Relaxed structures from a DFT study of interstitial Zn in Ge (Fd-3m); at the measured lattice

They can include metastable forms, forms that only their symmetry keeps from distorting, and reference structures, such as a clean host or a free molecule. Many lattices were held, and may come from another functional. Learned potentials proposed many of the starting structures, and made any amorphous part.

A supercell with the defect (439 Ge and 1 Zn atoms, charge -2), relaxed in r2SCAN:
440
Lattice="-14.1427 8.4867 16.9735 -8.4855 -16.9732 -14.1446 5.6571 -5.6578 22.6313" pbc="T T T"
Ge -7.776 -13.435 -10.609
Ge -12.021 -14.851 -9.194
Ge -7.778 -16.267 -7.78
Ge -10.606 -13.439 -7.778
Ge -6.364 -17.681 -6.364
Ge -9.193 -14.853 -6.363
Ge -12.022 -12.022 -6.365
Ge -6.364 -12.022 -6.365
Ge -13.436 -13.437 -4.951
Ge -7.779 -13.437 -4.95
Ge -10.607 -10.608 -4.951
Ge -4.95 -10.608 -4.95
Ge -12.022 -14.851 -3.536
Ge -6.365 -14.851 -3.535
Ge -14.85 -12.022 -3.536
Ge -9.194 -12.022 -3.536
Ge -12.021 -9.194 -3.536
Ge -6.365 -9.193 -3.536
Ge -3.536 -6.364 -3.536
Ge -7.78 -16.266 -2.122
Ge -10.607 -13.438 -2.122
Ge -4.951 -13.437 -2.121
Ge -13.436 -10.609 -2.122
Ge -7.778 -10.61 -2.122
Ge -10.607 -7.78 -2.122
Ge -4.95 -7.781 -2.122
Ge -2.121 -4.951 -2.122
Ge -6.363 -17.678 -0.706
Ge -9.189 -14.85 -0.707
Ge -12.022 -12.021 -0.708
Ge -6.362 -12.022 -0.706
Ge -14.85 -9.193 -0.707
Ge -9.193 -9.193 -0.706
Ge -3.535 -9.195 -0.705
Ge -6.364 -6.364 -0.706
Ge -3.536 -3.534 -0.707
Ge -10.605 -16.266 0.707
Ge -4.951 -16.265 0.709
Ge -13.436 -13.438 0.706
Ge -7.776 -13.439 0.709
Ge -16.265 -10.608 0.707
Ge -10.61 -10.61 0.704
Ge -4.948 -10.611 0.711
Ge -13.436 -7.78 0.708
Ge -7.777 -7.782 0.707
Ge -2.12 -7.782 0.71
Ge -10.608 -4.951 0.708
Ge -4.949 -4.949 0.703
Ge -2.122 -2.123 0.706
Ge -9.19 -17.679 2.124
Ge -12.02 -14.851 2.123
Ge -6.356 -14.845 2.13
Ge -14.849 -12.022 2.122
Ge -9.197 -12.02 2.116
Ge -3.536 -12.024 2.135
Ge -17.677 -9.194 2.122
Ge -12.021 -9.193 2.121
Ge -6.366 -9.193 2.125
Ge -14.847 -6.366 2.121
Ge -9.192 -6.365 2.123
Ge -3.54 -6.361 2.117
Ge -6.364 -3.535 2.122
Ge -0.709 -3.537 2.124
Ge -3.536 -0.706 2.123
Ge -4.951 -19.094 3.536
Ge -7.778 -16.263 3.537
Ge -10.605 -13.439 3.536
Ge -19.092 -10.609 3.536
Ge -13.434 -10.609 3.536
Ge -7.786 -10.616 3.53
Ge -21.922 -7.779 3.535
Ge -16.263 -7.779 3.536
Ge -10.607 -7.782 3.537
Ge -4.943 -7.775 3.532
Ge -13.435 -4.951 3.536
Ge -7.777 -4.951 3.537
Ge -2.121 -4.955 3.538
Ge -10.606 -2.122 3.536
Ge -4.949 -2.122 3.536
Ge -2.12 0.707 3.535
Ge -4.95 -13.436 3.558
Ge -2.127 -10.613 3.563
Ge -14.849 -9.194 4.95
Ge -17.679 -6.364 4.95
Ge -12.021 -6.365 4.949
Ge -14.85 -3.535 4.949
Ge -9.193 -3.537 4.95
Ge -3.535 -20.508 4.952
Ge -6.356 -17.672 4.958
Ge -9.184 -14.844 4.958
Ge -3.497 -14.844 4.958
Ge -17.679 -12.024 4.952
Ge -12.019 -12.022 4.951
Ge -6.356 -11.984 4.958
Ge -20.507 -9.193 4.951
Ge -9.189 -9.193 4.95
Ge -3.579 -9.207 4.964
Ge -6.365 -6.368 4.95
Ge -0.718 -6.376 4.961
Ge -3.536 -3.538 4.952
Ge -6.364 -0.708 4.95
Ge -0.707 -0.708 4.951
Ge -10.605 -16.265 6.363
Ge -4.949 -16.243 6.365
Ge -13.435 -13.438 6.365
Ge -7.755 -13.436 6.365
Ge -2.168 -13.401 6.408
Ge -4.914 -10.653 6.408
Ge -16.265 -10.608 6.365
Ge -10.603 -10.611 6.367
Ge -19.092 -7.779 6.365
Ge -13.436 -7.779 6.365
Ge -7.785 -7.774 6.373
Ge -2.126 -7.808 6.369
Ge -4.948 -4.957 6.367
Ge 0.704 -4.955 6.364
Ge -16.265 -4.95 6.365
Ge -10.611 -4.947 6.366
Ge -13.437 -2.121 6.366
Ge -7.779 -2.122 6.365
Ge -2.121 -2.123 6.365
Ge -4.951 0.707 6.364
Ge -6.355 -9.202 7.743
Ge -9.197 -17.684 7.783
Ge -3.535 -17.667 7.78
Ge -12.019 -14.851 7.781
Ge -6.35 -14.839 7.817
Ge -14.848 -12.023 7.781
Ge -9.178 -12.022 7.779
Zn -3.53 -12.019 7.776
Ge -17.679 -9.193 7.78
Ge -12.018 -9.194 7.78
Ge -0.719 -9.208 7.823
Ge -20.507 -6.364 7.779
Ge -14.85 -6.363 7.779
Ge -9.197 -6.36 7.778
Ge -3.535 -6.378 7.781
Ge -17.679 -3.534 7.778
Ge -12.023 -3.533 7.779
Ge -6.362 -3.538 7.779
Ge -0.707 -3.538 7.781
Ge -14.85 -0.706 7.778
Ge -9.193 -0.706 7.78
Ge -3.535 -0.707 7.78
Ge -6.364 2.123 7.78
Ge -4.904 -13.391 9.146
Ge -4.949 -19.09 9.191
Ge -7.781 -16.268 9.184
Ge -2.122 -16.243 9.192
Ge -10.602 -13.434 9.191
Ge -2.166 -10.653 9.156
Ge -19.093 -10.609 9.193
Ge -13.435 -10.607 9.195
Ge -7.755 -10.609 9.192
Ge -16.264 -7.779 9.194
Ge -10.605 -7.78 9.196
Ge -4.949 -7.802 9.193
Ge 0.71 -7.776 9.186
Ge -19.092 -4.951 9.193
Ge -7.778 -4.952 9.196
Ge -2.123 -4.955 9.192
Ge -13.436 -4.95 9.194
Ge -16.264 -2.122 9.193
Ge -10.608 -2.122 9.194
Ge -4.95 -2.122 9.194
Ge 0.707 -2.122 9.194
Ge -13.436 0.706 9.194
Ge -7.779 0.708 9.194
Ge -2.121 0.707 9.195
Ge -3.536 -20.507 10.609
Ge -6.363 -17.675 10.608
Ge -9.188 -14.851 10.61
Ge -3.572 -14.838 10.596
Ge -6.35 -12.06 10.596
Ge -17.677 -12.021 10.61
Ge -12.02 -12.023 10.609
Ge -0.714 -11.984 10.6
Ge -14.85 -9.193 10.609
Ge -9.184 -9.202 10.601
Ge -3.496 -9.202 10.601
Ge -17.678 -6.364 10.609
Ge -12.021 -6.365 10.608
Ge -6.356 -6.374 10.601
Ge -0.705 -6.367 10.612
Ge -14.85 -3.535 10.608
Ge -9.192 -3.536 10.608
Ge -3.535 -3.537 10.608
Ge 2.123 -3.536 10.611
Ge -17.678 -0.706 10.609
Ge -12.021 -0.707 10.609
Ge -6.365 -0.707 10.609
Ge -0.708 -0.707 10.609
Ge -14.847 2.123 10.611
Ge -9.192 2.122 10.609
Ge -7.775 -19.093 12.02
Ge -10.606 -16.264 12.019
Ge -4.939 -16.269 12.024
Ge -13.437 -13.436 12.022
Ge -7.782 -13.427 12.024
Ge -2.122 -13.436 11.999
Ge -16.264 -10.608 12.021
Ge -10.606 -10.606 12.022
Ge -4.949 -10.609 11.999
Ge 0.713 -10.616 12.028
Ge -19.093 -7.779 12.023
Ge -13.435 -7.779 12.022
Ge -7.778 -7.781 12.021
Ge -2.13 -7.774 12.029
Ge -16.264 -4.95 12.023
Ge -10.606 -4.951 12.022
Ge -4.952 -4.953 12.021
Ge 0.705 -4.951 12.021
Ge -13.435 -2.122 12.023
Ge -7.779 -2.122 12.023
Ge -2.123 -2.122 12.022
Ge -16.264 0.708 12.023
Ge -10.607 0.707 12.023
Ge -4.95 0.706 12.022
Ge -13.435 3.536 12.024
Ge -7.779 3.536 12.023
Ge -9.192 -17.679 13.436
Ge -3.538 -17.685 13.441
Ge -12.02 -14.851 13.439
Ge -6.364 -14.852 13.432
Ge -0.713 -14.844 13.428
Ge -14.848 -12.023 13.438
Ge -9.195 -12.025 13.441
Ge -3.535 -12.022 13.425
Ge -17.677 -9.193 13.439
Ge -12.019 -9.195 13.437
Ge -6.356 -9.201 13.429
Ge -0.706 -9.193 13.435
Ge -14.849 -6.365 13.439
Ge -9.189 -6.367 13.436
Ge -3.533 -6.36 13.443
Ge 2.122 -6.366 13.438
Ge -17.679 -3.535 13.438
Ge -12.02 -3.536 13.438
Ge -6.361 -3.537 13.436
Ge -0.706 -3.535 13.439
Ge -14.851 -0.707 13.438
Ge -9.192 -0.707 13.439
Ge -3.533 -0.707 13.438
Ge -12.022 2.123 13.438
Ge -6.364 2.122 13.439
Ge -9.194 4.951 13.438
Ge -7.776 -16.263 14.85
Ge -2.12 -16.265 14.848
Ge -16.264 -13.438 14.85
Ge -4.948 -13.435 14.847
Ge 0.706 -13.439 14.849
Ge -7.777 -10.607 14.849
Ge -2.124 -10.61 14.847
Ge -4.951 -7.781 14.849
Ge -7.777 -4.95 14.85
Ge -10.608 -13.436 14.853
Ge -19.094 -10.609 14.85
Ge -13.435 -10.608 14.851
Ge -16.265 -7.779 14.851
Ge -10.606 -7.779 14.851
Ge 0.704 -7.781 14.851
Ge -13.436 -4.95 14.851
Ge -2.122 -4.948 14.854
Ge -16.265 -2.121 14.852
Ge -10.608 -2.122 14.851
Ge -4.95 -2.122 14.851
Ge 0.707 -2.121 14.851
Ge -13.436 0.708 14.852
Ge -7.779 0.707 14.851
Ge -10.608 3.536 14.852
Ge -13.436 6.364 14.851
Ge -14.849 -14.852 16.266
Ge -9.192 -14.852 16.266
Ge -3.536 -14.85 16.265
Ge -17.677 -12.024 16.264
Ge -12.022 -12.024 16.267
Ge -6.363 -12.024 16.265
Ge -0.707 -12.021 16.265
Ge -14.849 -9.194 16.266
Ge -9.191 -9.195 16.266
Ge -3.534 -9.194 16.265
Ge 2.122 -9.192 16.267
Ge -17.677 -6.363 16.268
Ge -12.02 -6.366 16.266
Ge -6.363 -6.366 16.265
Ge -0.706 -6.365 16.267
Ge -14.85 -3.536 16.269
Ge -9.19 -3.538 16.264
Ge -3.534 -3.535 16.268
Ge 2.123 -3.536 16.267
Ge -12.023 -0.708 16.268
Ge -6.364 -0.707 16.267
Ge -14.85 2.12 16.268
Ge -9.193 2.122 16.268
Ge -12.021 4.95 16.267
Ge -10.607 -16.267 17.68
Ge -13.437 -13.436 17.681
Ge -7.778 -13.438 17.68
Ge -2.122 -13.437 17.68
Ge -16.266 -10.612 17.677
Ge -10.609 -10.607 17.681
Ge -4.95 -10.609 17.68
Ge 0.706 -10.608 17.68
Ge -13.438 -7.778 17.681
Ge -7.78 -7.778 17.68
Ge -2.122 -7.78 17.68
Ge 3.535 -7.779 17.68
Ge 0.707 -4.951 17.68
Ge -16.265 -4.949 17.685
Ge -10.605 -4.949 17.678
Ge -4.951 -4.95 17.68
Ge -13.437 -2.121 17.684
Ge -7.78 -2.121 17.68
Ge -2.123 -2.12 17.681
Ge -10.608 0.706 17.681
Ge -4.95 0.707 17.68
Ge -13.435 3.535 17.682
Ge -7.778 3.536 17.68
Ge -12.02 -14.852 19.095
Ge -14.849 -12.022 19.095
Ge -9.192 -12.023 19.096
Ge -3.535 -12.022 19.095
Ge -17.674 -9.199 19.09
Ge -12.022 -9.193 19.096
Ge -6.363 -9.195 19.095
Ge -0.707 -9.193 19.095
Ge -14.848 -6.367 19.098
Ge -9.193 -6.365 19.095
Ge -3.534 -6.365 19.096
Ge 2.122 -6.364 19.095
Ge -12.016 -3.54 19.092
Ge -6.364 -3.535 19.096
Ge -0.705 -3.536 19.097
Ge -14.859 -0.717 19.107
Ge -9.194 -0.709 19.098
Ge -3.535 -0.705 19.097
Ge -12.024 2.118 19.099
Ge -6.363 2.122 19.096
Ge -16.266 -13.436 20.51
Ge -10.608 -13.437 20.51
Ge -13.439 -10.608 20.511
Ge -7.779 -10.607 20.51
Ge -2.121 -10.609 20.509
Ge -16.272 -7.786 20.503
Ge -10.609 -7.778 20.511
Ge -4.951 -7.779 20.51
Ge 0.707 -7.779 20.508
Ge -13.432 -4.943 20.506
Ge -7.78 -4.95 20.509
Ge -2.122 -4.95 20.509
Ge 3.535 -4.95 20.509
Ge -10.611 -2.122 20.511
Ge -4.951 -2.121 20.509
Ge 0.707 -2.119 20.508
Ge -13.441 0.704 20.512
Ge -7.779 0.707 20.509
Ge -10.609 3.535 20.51
Ge -13.435 6.365 20.509
Ge -14.85 -14.851 21.924
Ge -12.021 -12.022 21.924
Ge -6.365 -12.023 21.924
Ge -14.848 -9.192 21.923
Ge -9.194 -9.194 21.924
Ge -3.536 -9.194 21.925
Ge -12.024 -6.367 21.923
Ge -6.365 -6.365 21.925
Ge -0.708 -6.364 21.925
Ge 4.95 -6.364 21.926
Ge -14.863 -3.579 21.939
Ge -9.194 -3.537 21.925
Ge -3.538 -3.537 21.926
Ge 2.121 -3.534 21.925
Ge -12.032 -0.718 21.934
Ge -6.364 -0.707 21.925
Ge -9.194 2.119 21.927
Ge -12.024 4.95 21.926
Ge -13.436 -13.437 23.338
Ge -16.266 -10.604 23.341
Ge -10.605 -10.612 23.339
Ge -13.43 -7.786 23.346
Ge -7.779 -7.78 23.338
Ge -2.122 -7.779 23.338
Ge -4.951 -4.952 23.337
Ge -10.612 -4.949 23.341
Ge 0.706 -4.95 23.338
Ge -13.463 -2.125 23.342
Ge -7.779 -2.121 23.338
Ge -2.124 -2.124 23.336
Ge -10.612 0.706 23.338
Ge -4.95 0.708 23.338
Ge -7.78 3.537 23.338
Ge -14.857 -6.357 24.715
Ge -14.849 -12.02 24.754
Ge -12.015 -9.198 24.751
Ge -6.363 -9.194 24.753
Ge -9.194 -6.364 24.753
Ge -3.535 -6.365 24.753
Ge -12.034 -3.536 24.755
Ge -6.364 -3.536 24.754
Ge -0.706 -3.535 24.754
Ge -9.195 -0.708 24.755
Ge -3.535 -0.707 24.755
Ge -12.018 2.126 24.757
Ge -6.365 2.122 24.754
Ge -13.436 -10.606 26.168
Ge -10.61 -7.779 26.167
Ge -7.78 -4.951 26.166
Ge -2.12 -4.951 26.166
Ge -13.459 -4.95 26.166
Ge -10.613 -2.123 26.166
Ge -4.951 -2.122 26.166
Ge -7.781 0.707 26.166
Ge -10.605 3.538 26.165
Ge -14.856 -9.185 27.575
Ge -12.028 -6.357 27.575
Ge -6.364 -6.365 27.581
Ge -9.194 -3.534 27.582
Ge -3.535 -3.536 27.582
Ge -12.023 -0.706 27.584
Ge -6.364 -0.706 27.583
Ge -9.191 2.121 27.583
Ge -13.436 -7.778 28.994
Ge -10.609 -4.952 28.995
Ge -4.95 -4.95 28.996
Ge -7.778 -2.123 28.995
Ge -2.121 -2.121 28.995
Ge -10.607 0.705 28.994
Ge -4.95 0.707 28.996
Ge -12.015 -3.534 30.416
Ge -6.364 -3.536 30.411
Ge -9.192 -0.707 30.411
Ge -3.535 -0.707 30.411
Ge -10.605 -2.123 31.828
Ge -4.95 -2.122 31.825
Ge -7.78 0.707 31.824
Ge -10.609 3.536 31.824
Ge -6.363 -0.707 33.241
Ge -9.193 2.123 33.24
Ge -4.951 0.708 34.655
Ge -9.193 -0.707 36.069
